Relaxed structures from a DFT study of ZnMe2 adsorbed on bare RuAl(110)

They can include metastable forms and reference structures, such as a clean host or a free molecule. Learned potentials proposed many of the starting structures, and made any amorphous part.

A slab (Al32C2H6Ru32Zn), relaxed in r2SCAN+rVV10 with the first 32 atoms held:
73
Lattice="11.9071 0 0 -5.9535 8.4196 0 0 0 27" pbc="T T F"
Al 1.488 0 5
Al 4.465 0 5
Al 7.442 0 5
Al 10.419 0 5
Ru 0 2.105 5
Ru 2.977 2.105 5
Ru 5.954 2.105 5
Ru 8.93 2.105 5
Al -1.488 4.21 5
Al 1.488 4.21 5
Al 4.465 4.21 5
Al 7.442 4.21 5
Ru -2.977 6.315 5
Ru 0 6.315 5
Ru 2.977 6.315 5
Ru 5.954 6.315 5
Ru 0 0 7.105
Ru 2.977 0 7.105
Ru 5.954 0 7.105
Ru 8.93 0 7.105
Al -1.488 2.105 7.105
Al 1.488 2.105 7.105
Al 4.465 2.105 7.105
Al 7.442 2.105 7.105
Ru -2.977 4.21 7.105
Ru 0 4.21 7.105
Ru 2.977 4.21 7.105
Ru 5.954 4.21 7.105
Al -4.465 6.315 7.105
Al -1.488 6.315 7.105
Al 1.488 6.315 7.105
Al 4.465 6.315 7.105
Al 4.461 0.001 9.187
Al 7.443 0.004 9.184
Ru 0.001 2.098 9.198
Ru 2.968 2.113 9.195
Ru 5.96 2.11 9.184
Ru 8.931 2.106 9.192
Al -1.491 4.21 9.178
Al 1.481 4.211 9.197
Al 4.469 4.209 9.228
Al 7.441 4.209 9.201
Ru -2.978 6.313 9.192
Ru 0.001 6.323 9.197
Ru 2.969 6.308 9.195
Ru 5.96 6.308 9.184
Al -4.463 8.416 9.185
Al 4.465 8.419 9.187
Al 4.473 2.047 11.23
Al 4.476 6.373 11.232
Ru 0.018 0.012 11.279
Ru 8.919 0.009 11.276
Al -1.49 2.108 11.294
Al 1.504 2.137 11.294
Al 7.428 2.13 11.295
Ru -2.96 4.208 11.279
Ru -0.005 4.212 11.304
Al -1.493 6.313 11.292
Al 1.503 6.291 11.295
Al 7.428 6.284 11.293
Ru -2.994 8.411 11.284
Ru 0.012 8.409 11.275
Ru 5.911 4.206 11.381
Ru 3.063 4.214 11.451
C 4.41 4.223 13.179
H 5.58 4.21 13.222
Zn 1.401 4.223 13.417
H 4.18 3.343 13.786
H 4.2 5.109 13.783
C 1.194 4.225 15.347
H 0.136 4.22 15.615
H 1.667 3.339 15.777
H 1.659 5.116 15.774

A slab (Al32C2H6Ru32Zn), relaxed in r2SCAN+rVV10 with the first 32 atoms held:
73
Lattice="11.9071 0 0 -5.9535 8.4196 0 0 0 27" pbc="T T F"
Al 1.488 0 5
Al 4.465 0 5
Al 7.442 0 5
Al 10.419 0 5
Ru 0 2.105 5
Ru 2.977 2.105 5
Ru 5.954 2.105 5
Ru 8.93 2.105 5
Al -1.488 4.21 5
Al 1.488 4.21 5
Al 4.465 4.21 5
Al 7.442 4.21 5
Ru -2.977 6.315 5
Ru 0 6.315 5
Ru 2.977 6.315 5
Ru 5.954 6.315 5
Ru 0 0 7.105
Ru 2.977 0 7.105
Ru 5.954 0 7.105
Ru 8.93 0 7.105
Al -1.488 2.105 7.105
Al 1.488 2.105 7.105
Al 4.465 2.105 7.105
Al 7.442 2.105 7.105
Ru -2.977 4.21 7.105
Ru 0 4.21 7.105
Ru 2.977 4.21 7.105
Ru 5.954 4.21 7.105
Al -4.465 6.315 7.105
Al -1.488 6.315 7.105
Al 1.488 6.315 7.105
Al 4.465 6.315 7.105
Al 1.49 0.001 9.201
Al 4.462 0.001 9.228
Al 10.421 0 9.178
Ru 0 2.104 9.192
Ru 2.971 2.1 9.184
Ru 5.963 2.097 9.195
Ru 8.929 2.112 9.197
Al -1.488 4.211 9.187
Al 1.487 4.206 9.184
Al 4.47 4.209 9.187
Al 7.44 4.214 9.185
Ru -2.983 6.321 9.184
Ru 0.007 6.322 9.195
Ru 2.976 6.306 9.196
Ru 5.955 6.316 9.192
Al 1.496 8.419 9.197
Al 4.458 2.163 11.23
Al -1.499 6.257 11.232
Ru 11.891 0.002 11.278
Al -1.487 2.102 11.294
Al 1.503 2.08 11.295
Al 7.427 2.073 11.294
Ru 0.012 4.2 11.276
Ru 2.965 4.22 11.275
Ru 5.971 4.219 11.284
Ru 8.913 4.198 11.279
Al -4.45 6.345 11.293
Al 1.474 6.338 11.294
Al 4.47 6.317 11.292
Ru 2.981 8.417 11.304
Ru 3.02 0.004 11.381
Ru -0.086 8.415 11.451
H -2.603 8.418 13.222
C -1.433 8.405 13.18
Zn 1.575 8.404 13.417
H 4.751 0.864 13.787
H -1.224 7.518 13.783
C 1.788 8.401 15.347
H 2.847 8.402 15.61
H 7.272 0.868 15.778
H 1.322 7.51 15.775

A slab (Al32C2H6Ru32Zn), relaxed in r2SCAN+rVV10 with the first 32 atoms held:
73
Lattice="11.9071 0 0 -5.9535 8.4196 0 0 0 27" pbc="T T F"
Al 1.488 0 5
Al 4.465 0 5
Al 7.442 0 5
Al 10.419 0 5
Ru 0 2.105 5
Ru 2.977 2.105 5
Ru 5.954 2.105 5
Ru 8.93 2.105 5
Al -1.488 4.21 5
Al 1.488 4.21 5
Al 4.465 4.21 5
Al 7.442 4.21 5
Ru -2.977 6.315 5
Ru 0 6.315 5
Ru 2.977 6.315 5
Ru 5.954 6.315 5
Ru 0 0 7.105
Ru 2.977 0 7.105
Ru 5.954 0 7.105
Ru 8.93 0 7.105
Al -1.488 2.105 7.105
Al 1.488 2.105 7.105
Al 4.465 2.105 7.105
Al 7.442 2.105 7.105
Ru -2.977 4.21 7.105
Ru 0 4.21 7.105
Ru 2.977 4.21 7.105
Ru 5.954 4.21 7.105
Al -4.465 6.315 7.105
Al -1.488 6.315 7.105
Al 1.488 6.315 7.105
Al 4.465 6.315 7.105
Al 1.484 0.001 9.187
Al 4.467 0.004 9.184
Ru -0.009 2.113 9.196
Ru 2.983 2.11 9.184
Ru 5.954 2.106 9.192
Ru 8.932 2.097 9.198
Al -1.496 4.211 9.196
Al 1.492 4.21 9.228
Al 4.465 4.209 9.201
Al 7.44 4.21 9.178
Ru -2.976 6.323 9.196
Ru -0.007 6.308 9.196
Ru 2.983 6.308 9.184
Ru 5.952 6.313 9.192
Al 1.488 8.419 9.187
Al 4.468 8.416 9.185
Al 1.496 2.047 11.23
Al 1.5 6.373 11.232
Ru 5.942 0.009 11.276
Ru 8.948 0.012 11.279
Al -1.474 2.137 11.295
Al 4.452 2.129 11.295
Al 7.441 2.108 11.294
Ru 5.97 4.208 11.279
Ru 8.927 4.212 11.305
Al -1.474 6.292 11.294
Al 4.451 6.285 11.293
Al 7.437 6.313 11.292
Ru -2.965 8.41 11.275
Ru 5.937 8.411 11.284
Ru 2.935 4.206 11.381
Ru 0.086 4.214 11.45
C 1.436 4.223 13.178
H 2.606 4.208 13.222
Zn -1.579 4.228 13.419
H 1.202 3.344 13.783
H 1.224 5.11 13.78
C -1.763 4.229 15.352
H -2.818 4.229 15.631
H -1.289 3.341 15.775
H -1.29 5.119 15.773

A slab (Al32C2H6Ru32Zn), relaxed in r2SCAN+rVV10 with the first 32 atoms held:
73
Lattice="11.9071 0 0 -5.9535 8.4196 0 0 0 27" pbc="T T F"
Al 1.488 0 5
Al 4.465 0 5
Al 7.442 0 5
Al 10.419 0 5
Ru 0 2.105 5
Ru 2.977 2.105 5
Ru 5.954 2.105 5
Ru 8.93 2.105 5
Al -1.488 4.21 5
Al 1.488 4.21 5
Al 4.465 4.21 5
Al 7.442 4.21 5
Ru -2.977 6.315 5
Ru 0 6.315 5
Ru 2.977 6.315 5
Ru 5.954 6.315 5
Ru 0 0 7.105
Ru 2.977 0 7.105
Ru 5.954 0 7.105
Ru 8.93 0 7.105
Al -1.488 2.105 7.105
Al 1.488 2.105 7.105
Al 4.465 2.105 7.105
Al 7.442 2.105 7.105
Ru -2.977 4.21 7.105
Ru 0 4.21 7.105
Ru 2.977 4.21 7.105
Ru 5.954 4.21 7.105
Al -4.465 6.315 7.105
Al -1.488 6.315 7.105
Al 1.488 6.315 7.105
Al 4.465 6.315 7.105
Al 10.42 0.006 9.206
Ru -0.001 2.114 9.192
Ru 2.975 2.107 9.182
Ru 5.955 2.107 9.182
Ru 8.932 2.111 9.191
Al -1.49 4.213 9.198
Al 1.497 4.213 9.194
Al 4.465 4.201 9.23
Al 7.435 4.212 9.196
Ru -2.978 6.311 9.192
Ru 0.001 6.311 9.191
Ru 2.983 6.31 9.201
Ru 5.946 6.309 9.202
Al -4.459 8.417 9.168
Al -1.489 8.415 9.185
Al 1.481 8.417 9.165
Al 4.466 2.059 11.244
Ru 0.061 0.029 11.301
Ru 8.867 0.027 11.299
Al -1.491 2.109 11.281
Al 1.528 2.13 11.282
Al 7.405 2.132 11.28
Ru 0.02 4.2 11.28
Ru 8.91 4.205 11.285
Al -1.487 6.296 11.299
Al 1.494 6.298 11.289
Al 7.433 6.303 11.287
Al 4.464 6.374 11.29
Ru -2.993 8.408 11.276
Ru 0.021 8.406 11.272
Ru 3.002 4.214 11.377
Ru 5.93 4.21 11.381
C 4.465 4.809 13.003
Zn 10.413 0.077 13.307
H 3.589 4.231 13.401
H 5.355 4.237 13.384
H 4.468 5.759 13.553
C 4.486 8.369 15.247
H 3.652 7.755 15.593
H 5.425 7.922 15.578
H 10.348 0.949 15.676

A slab (Al32C2H6Ru32Zn), relaxed in rev-vdW-DF2 with the first 32 atoms held:
73
Lattice="11.9714 0 0 -5.9857 8.465 0 0 0 27.1458" pbc="T T F"
Al 1.496 0 5.027
Al 4.489 0 5.027
Al 7.482 0 5.027
Al 10.475 0 5.027
Ru 0 2.116 5.027
Ru 2.993 2.116 5.027
Ru 5.986 2.116 5.027
Ru 8.978 2.116 5.027
Al -1.496 4.233 5.027
Al 1.496 4.233 5.027
Al 4.489 4.233 5.027
Al 7.482 4.233 5.027
Ru -2.993 6.349 5.027
Ru 0 6.349 5.027
Ru 2.993 6.349 5.027
Ru 5.986 6.349 5.027
Ru 0 0 7.143
Ru 2.993 0 7.143
Ru 5.986 0 7.143
Ru 8.978 0 7.143
Al -1.496 2.116 7.143
Al 1.496 2.116 7.143
Al 4.489 2.116 7.143
Al 7.482 2.116 7.143
Ru -2.993 4.233 7.143
Ru 0 4.233 7.143
Ru 2.993 4.233 7.143
Ru 5.986 4.233 7.143
Al -4.489 6.349 7.143
Al -1.496 6.349 7.143
Al 1.496 6.349 7.143
Al 4.489 6.349 7.143
Al 4.489 0.001 9.233
Al 7.482 0.006 9.22
Al 10.475 0.001 9.233
Ru 0.004 2.121 9.237
Ru 2.988 2.12 9.235
Ru 5.984 2.129 9.245
Ru 8.981 2.13 9.246
Al -1.504 4.234 9.232
Al 1.497 4.233 9.224
Al 4.497 4.232 9.232
Ru -2.991 6.337 9.245
Ru 0.005 6.346 9.236
Ru 2.989 6.346 9.237
Ru 5.984 6.336 9.246
Al -4.489 8.46 9.22
Al 7.482 4.233 9.319
Ru 0.029 0 11.319
Ru 2.966 0.001 11.322
Ru 6.013 0.001 11.322
Ru 8.949 0.003 11.319
Al 4.478 2.073 11.345
Al 10.487 2.071 11.349
Al 7.481 2.152 11.34
Ru 0.004 4.234 11.304
Ru 2.989 4.233 11.304
Al 7.483 6.315 11.341
Al -1.485 6.394 11.346
Al 4.477 6.396 11.349
Al 1.497 2.128 11.376
Al 1.496 6.339 11.376
Ru -2.898 4.232 11.456
Ru 5.89 4.235 11.456
Zn 7.482 4.233 13.421
H -1.653 4.235 13.549
H 4.644 4.234 13.549
C -2.603 4.231 14.113
C 5.595 4.236 14.112
H 5.588 3.331 14.737
H 9.378 3.323 14.734
H -2.598 5.136 14.739
H 5.585 5.144 14.734

A slab (Al32C2H6Ru32Zn), relaxed in vdW-DF2 with the first 32 atoms held:
73
Lattice="12.2309 0 0 -6.1155 8.6486 0 0 0 27.7344" pbc="T T F"
Al 1.528 0 5.136
Al 4.586 0 5.136
Al 7.644 0 5.136
Al 10.702 0 5.136
Ru 0 2.162 5.136
Ru 3.058 2.162 5.136
Ru 6.116 2.162 5.136
Ru 9.173 2.162 5.136
Al -1.529 4.324 5.136
Al 1.529 4.324 5.136
Al 4.586 4.324 5.136
Al 7.644 4.324 5.136
Ru -3.058 6.487 5.136
Ru 0 6.487 5.136
Ru 3.058 6.487 5.136
Ru 6.116 6.487 5.136
Ru 0 0 7.298
Ru 3.058 0 7.298
Ru 6.116 0 7.298
Ru 9.173 0 7.298
Al -1.528 2.162 7.298
Al 1.529 2.162 7.298
Al 4.586 2.162 7.298
Al 7.644 2.162 7.298
Ru -3.058 4.324 7.298
Ru 0 4.324 7.298
Ru 3.058 4.324 7.298
Ru 6.116 4.324 7.298
Al -4.586 6.487 7.298
Al -1.528 6.487 7.298
Al 1.529 6.487 7.298
Al 4.586 6.487 7.298
Al 4.587 0 9.43
Al 7.644 0.004 9.423
Al 10.702 0 9.43
Ru 0.003 2.166 9.433
Ru 3.054 2.165 9.432
Ru 6.115 2.174 9.44
Ru 9.175 2.175 9.441
Al -1.537 4.325 9.436
Al 1.529 4.324 9.425
Al 4.595 4.324 9.436
Ru -3.057 6.475 9.44
Ru 0.004 6.484 9.432
Ru 3.055 6.483 9.433
Ru 6.114 6.474 9.441
Al -4.586 8.645 9.423
Al 7.644 4.324 9.508
Ru 0.017 0.003 11.569
Ru 3.042 0.005 11.572
Al 4.581 2.132 11.588
Al 10.71 2.131 11.592
Al 1.527 2.171 11.617
Al 7.643 2.178 11.579
Ru 0.003 4.326 11.558
Ru 3.055 4.323 11.558
Al -1.523 6.517 11.588
Al 1.531 6.478 11.618
Al 4.578 6.519 11.592
Al 7.645 6.472 11.578
Ru 0.016 8.644 11.572
Ru 3.04 8.646 11.569
Ru -3.001 4.324 11.687
Ru 6.059 4.326 11.687
Zn 7.644 4.325 13.821
H -1.775 4.327 14.1
H 4.832 4.327 14.101
C -2.708 4.316 14.661
C 5.765 4.335 14.661
H 5.79 3.443 15.291
H 9.504 3.412 15.273
H -2.735 5.208 15.29
H 5.786 5.24 15.274

A slab (Al32C2H6Ru32Zn), relaxed in rev-vdW-DF2 with the first 32 atoms held:
73
Lattice="11.9714 0 0 -5.9857 8.465 0 0 0 27.1458" pbc="T T F"
Al 1.496 0 5.027
Al 4.489 0 5.027
Al 7.482 0 5.027
Al 10.475 0 5.027
Ru 0 2.116 5.027
Ru 2.993 2.116 5.027
Ru 5.986 2.116 5.027
Ru 8.978 2.116 5.027
Al -1.496 4.233 5.027
Al 1.496 4.233 5.027
Al 4.489 4.233 5.027
Al 7.482 4.233 5.027
Ru -2.993 6.349 5.027
Ru 0 6.349 5.027
Ru 2.993 6.349 5.027
Ru 5.986 6.349 5.027
Ru 0 0 7.143
Ru 2.993 0 7.143
Ru 5.986 0 7.143
Ru 8.978 0 7.143
Al -1.496 2.116 7.143
Al 1.496 2.116 7.143
Al 4.489 2.116 7.143
Al 7.482 2.116 7.143
Ru -2.993 4.233 7.143
Ru 0 4.233 7.143
Ru 2.993 4.233 7.143
Ru 5.986 4.233 7.143
Al -4.489 6.349 7.143
Al -1.496 6.349 7.143
Al 1.496 6.349 7.143
Al 4.489 6.349 7.143
Al 10.476 0.008 9.249
Ru -0.001 2.127 9.239
Ru 2.991 2.117 9.23
Ru 5.988 2.117 9.23
Ru 8.98 2.125 9.238
Al -1.497 4.239 9.239
Al 1.51 4.235 9.239
Al 7.47 4.235 9.241
Ru -2.996 6.346 9.244
Ru 0.003 6.346 9.243
Ru 2.999 6.343 9.247
Ru 5.979 6.343 9.248
Al -4.487 8.464 9.213
Al -1.497 8.46 9.228
Al 1.494 8.464 9.212
Al 4.489 4.221 9.274
Ru 0.047 0.029 11.347
Ru 8.931 0.027 11.346
Al 4.491 2.059 11.32
Ru 0.022 4.228 11.32
Ru 8.957 4.232 11.323
Ru -3.014 8.449 11.316
Ru 0.024 8.446 11.313
Al -1.499 2.132 11.353
Al 1.532 2.137 11.364
Al 7.45 2.137 11.364
Ru 3.022 4.228 11.422
Ru 5.958 4.223 11.424
Al -1.496 6.333 11.388
Al 1.516 6.336 11.381
Al 7.46 6.339 11.378
Al 4.489 6.405 11.353
C 4.49 4.829 13.06
Zn 10.474 0.081 13.405
H 5.39 4.253 13.441
H 3.609 4.244 13.459
H 4.493 5.784 13.617
C 10.486 0.013 15.366
H 5.393 7.939 15.714
H 3.597 7.966 15.725
H 10.505 1.039 15.759

A slab (Al32C2H6Ru32Zn), relaxed in vdW-DF2 with the first 32 atoms held:
73
Lattice="12.2309 0 0 -6.1155 8.6486 0 0 0 27.7344" pbc="T T F"
Al 1.528 0 5.136
Al 4.586 0 5.136
Al 7.644 0 5.136
Al 10.702 0 5.136
Ru 0 2.162 5.136
Ru 3.058 2.162 5.136
Ru 6.116 2.162 5.136
Ru 9.173 2.162 5.136
Al -1.529 4.324 5.136
Al 1.529 4.324 5.136
Al 4.586 4.324 5.136
Al 7.644 4.324 5.136
Ru -3.058 6.487 5.136
Ru 0 6.487 5.136
Ru 3.058 6.487 5.136
Ru 6.116 6.487 5.136
Ru 0 0 7.298
Ru 3.058 0 7.298
Ru 6.116 0 7.298
Ru 9.173 0 7.298
Al -1.528 2.162 7.298
Al 1.529 2.162 7.298
Al 4.586 2.162 7.298
Al 7.644 2.162 7.298
Ru -3.058 4.324 7.298
Ru 0 4.324 7.298
Ru 3.058 4.324 7.298
Ru 6.116 4.324 7.298
Al -4.586 6.487 7.298
Al -1.528 6.487 7.298
Al 1.529 6.487 7.298
Al 4.586 6.487 7.298
Al 7.643 0.006 9.412
Al 10.704 0.006 9.446
Ru 0.001 2.165 9.44
Ru 3.05 2.174 9.433
Ru 6.116 2.171 9.427
Ru 9.176 2.173 9.442
Al -1.521 4.329 9.438
Al 1.526 4.325 9.42
Ru -3.056 6.48 9.44
Ru 0.001 6.489 9.435
Ru 3.049 6.474 9.438
Ru 6.118 6.476 9.432
Al -4.584 8.645 9.413
Al -1.53 8.646 9.427
Al 4.579 4.321 9.492
Al 7.633 4.324 9.46
Al 4.586 2.071 11.535
Al 4.587 6.561 11.515
Ru 0.044 0.009 11.617
Ru 9.138 0.026 11.603
Al -1.511 2.18 11.603
Al 1.559 2.176 11.603
Al 7.623 2.199 11.612
Ru -3.038 4.326 11.581
Ru 0.067 4.326 11.577
Al 7.626 6.443 11.617
Al -1.512 6.479 11.627
Al 1.553 6.476 11.61
Ru -3.09 8.623 11.565
Ru 0.034 8.633 11.563
Ru 6.066 4.315 11.665
Ru 3.133 4.325 11.761
C 4.348 4.368 13.642
H 5.466 4.327 13.726
Zn 4.592 8.62 13.753
H 3.99 3.494 14.187
H 4.051 5.276 14.17
C 4.53 8.507 15.755
H 3.889 7.673 16.044
H 5.539 8.347 16.136
H 10.241 0.789 16.153
